Relaxed structures: P-3m1 TiTe2(0001) on Fm-3m BaS(100)

5 cells of TiTe2(0001) on 3 of BaS(100), with [1-100] along [001]; the film is strained by +1.3% and −2.5% in the plane and +0.9% along its normal. The learned potential PET-MAD placed the film on the substrate, for up to three pairs of terminations. DFT then relaxed up to 6 Å on each side of the interface, with the rest of the substrate held and the rest of the film rigid, and the same atoms of each slab alone.

The interface (18 Ba, 18 S, 20 Te and 10 Ti atoms), relaxed in r2SCAN+rVV10:
66
Lattice="4.517 4.517 0 -9.034 4.517 0 0 0 43.2" pbc="T T F"
S 0.002 0.002 6.949
Ba -2.255 2.259 6.943
S -4.515 4.519 6.949
S 0.002 4.519 6.949
Ba -6.772 6.776 6.943
Ba -2.255 6.776 6.943
Ba 0.004 0.004 10.083
S -2.257 2.264 10.075
S 2.26 2.264 10.075
Ba -4.513 4.521 10.083
Ba 0.004 4.521 10.083
S -2.257 6.781 10.075
S 0 0 13.292
Ba -2.259 2.258 13.292
Ba 2.259 2.259 13.292
S -4.517 4.517 13.292
S 0 4.517 13.292
Ba -2.259 6.775 13.292
Ba 0 0 16.486
S -2.259 2.258 16.486
S 2.259 2.259 16.486
Ba -4.517 4.517 16.486
Ba 0 4.517 16.486
S -2.259 6.775 16.486
S 0.001 0.002 19.704
Ba -2.258 2.258 19.685
Ba 2.26 2.26 19.684
S -4.511 4.522 19.707
S 0.001 4.517 19.704
Ba -2.252 6.782 19.683
S -2.251 2.26 22.811
S 2.262 2.269 22.807
S -2.245 6.787 22.8
Ba -4.497 4.537 22.871
Ba -0.009 4.507 22.87
Ba 4.516 4.515 22.869
Te 0.552 1.704 26.186
Te -5.805 3.484 26.201
Te -2.181 4.409 26.178
Te 1.462 5.32 26.19
Te -4.876 7.093 26.185
Ti -3.696 2.88 27.904
Ti -0.083 3.787 27.9
Ti 3.539 4.683 27.901
Ti -6.407 5.588 27.91
Ti -2.797 6.486 27.922
Te -1.603 2.262 29.603
Te 2.009 3.168 29.605
Te -7.931 4.07 29.617
Te -4.317 4.968 29.621
Te -0.698 5.873 29.613
Te 0.46 1.611 32.889
Te -5.864 3.418 32.889
Te -2.25 4.321 32.889
Te 1.363 5.225 32.889
Te -4.961 7.032 32.889
Ti -3.771 2.794 34.603
Ti -0.158 3.697 34.603
Ti 3.456 4.601 34.603
Ti -6.482 5.504 34.603
Ti -2.868 6.407 34.603
Te -1.679 2.185 36.325
Te 1.935 3.088 36.325
Te -4.389 4.895 36.325
Te -0.775 5.798 36.325
Te -3.486 8.508 36.325

The strained slab of P-3m1 TiTe2(0001) alone (20 Te and 10 Ti atoms), relaxed in r2SCAN+rVV10:
30
Lattice="4.517 4.517 0 -9.034 4.517 0 0 0 24" pbc="T T F"
Te 0.548 1.698 6.943
Te -5.776 3.505 6.943
Te -2.162 4.409 6.944
Te 1.451 5.312 6.944
Te -4.872 7.119 6.943
Ti -3.689 2.887 8.667
Ti -0.076 3.79 8.667
Ti 3.538 4.693 8.666
Ti -6.399 5.598 8.667
Ti -2.785 6.501 8.667
Te -1.596 2.269 10.369
Te 2.017 3.172 10.369
Te -7.92 4.076 10.369
Te -4.307 4.979 10.369
Te -0.693 5.882 10.369
Te 0.485 1.639 13.592
Te -5.839 3.446 13.592
Te -2.225 4.349 13.592
Te 1.388 5.253 13.592
Te -4.935 7.059 13.592
Ti -3.746 2.822 15.305
Ti -0.133 3.725 15.305
Ti 3.481 4.628 15.305
Ti -6.456 5.532 15.305
Ti -2.843 6.435 15.305
Te -1.654 2.212 17.028
Te 1.96 3.116 17.028
Te -7.977 4.019 17.028
Te -4.364 4.923 17.028
Te -0.75 5.826 17.028
